Relaxed structures from a DFT study of ZrP2 (Pnma)

They can include metastable forms and reference structures, such as a clean host or a free molecule. Learned potentials proposed many of the starting structures, and made any amorphous part.

A crystal (ZrP2), relaxed in rev-vdW-DF2:
{"group": "Pnma", "cell": {"a": 6.506, "b": 3.522, "c": 8.773}, "sites": [["P", "4c", 0.0943, 0.75, 0.6446], ["P", "4c", 0.1103, 0.75, 0.0398], ["Zr", "4c", 0.2209, 0.75, 0.3373]]}
